Relaxed structures: Si/Si0.78125Ge0.21875 on Ge(001)

Each layer is strained to the substrate's lattice, and an alloy is one quasirandom cell.

A superlattice of the two layers (Ge9Si87), relaxed in r2SCAN:
96
Lattice="7.9903 0 0 0 7.9903 0 0 0 31.8178" pbc="T T T"
Si 4 0.003 0.646
Si 4.001 3.992 0.649
Si 7.985 0.005 0.661
Si 7.984 3.99 0.653
Si 2 -0.001 1.965
Si 5.99 0.005 1.976
Si 1.998 3.995 1.963
Si 5.991 3.989 1.975
Si 1.999 1.998 3.283
Si 5.991 1.997 3.295
Si 1.999 5.992 3.283
Si 5.991 5.992 3.286
Si 0.002 1.997 4.604
Si 3.993 1.998 4.607
Si 0.001 5.993 4.601
Si 3.995 5.992 4.603
Si 0.001 -0.001 5.92
Si 0.001 3.996 5.92
Si 3.994 3.996 5.921
Si 3.994 7.989 5.921
Si 1.998 -0.001 7.239
Si 5.993 0 7.238
Si 1.998 3.996 7.238
Si 5.993 3.995 7.237
Si 1.998 1.998 8.555
Si 5.993 1.998 8.555
Si 1.998 5.992 8.555
Si 5.993 5.992 8.555
Si 0.001 2 9.871
Si 3.995 1.998 9.874
Si 0.001 5.991 9.87
Si 3.995 5.993 9.873
Si 0.001 0 11.182
Si 3.995 -0.001 11.192
Si 0.001 3.996 11.192
Si 3.995 3.996 11.191
Si 1.992 0 12.505
Si 1.999 3.995 12.512
Si 5.992 3.997 12.507
Si 5.999 7.989 12.501
Si 1.994 1.994 13.827
Si 5.997 1.995 13.815
Si 1.994 5.996 13.827
Si 5.997 5.996 13.825
Si 4.003 1.973 15.125
Si 7.984 2 15.146
Si 3.997 6.018 15.132
Si -0.001 5.991 15.152
Si 4.002 0.004 16.466
Si 7.984 0.003 16.46
Ge 4.001 3.992 16.472
Si 7.986 3.992 16.477
Si 1.993 0.025 17.762
Si 5.999 -0.001 17.797
Si 1.975 3.972 17.803
Si 6.017 3.996 17.828
Si 1.991 1.984 19.115
Si 6.001 1.99 19.127
Ge 1.992 6.007 19.124
Si 5.999 6.001 19.138
Si 3.992 1.967 20.425
Si 0.005 1.989 20.45
Si 4.016 6.022 20.464
Si 7.971 6.002 20.48
Si 3.998 0.013 21.795
Si 7.988 0.007 21.788
Si 0.022 3.99 21.768
Ge 3.971 3.983 21.775
Si 1.988 0.023 23.105
Si 6.002 0.026 23.112
Si 1.966 3.974 23.132
Ge 6.024 3.969 23.14
Si 1.962 1.989 24.45
Si 6.026 1.963 24.475
Ge 1.988 6.002 24.476
Ge 6.001 6.029 24.502
Si 0 1.985 25.817
Ge 3.993 1.966 25.786
Si 3.988 6.022 25.84
Si 0.005 6.003 25.869
Si 0.003 0.01 27.17
Ge 3.998 4.009 27.174
Si 7.987 3.983 27.152
Si 3.991 7.977 27.18
Si 1.994 0.026 28.485
Si 5.995 0.001 28.494
Si 1.967 3.968 28.492
Si 6.023 3.992 28.511
Si 1.993 1.996 29.826
Si 5.996 1.994 29.822
Ge 1.987 5.993 29.827
Si 6.002 5.995 29.823
Si 3.997 1.999 31.139
Si 7.988 1.993 31.148
Si 4.021 5.99 31.156
Si 7.962 5.997 31.175
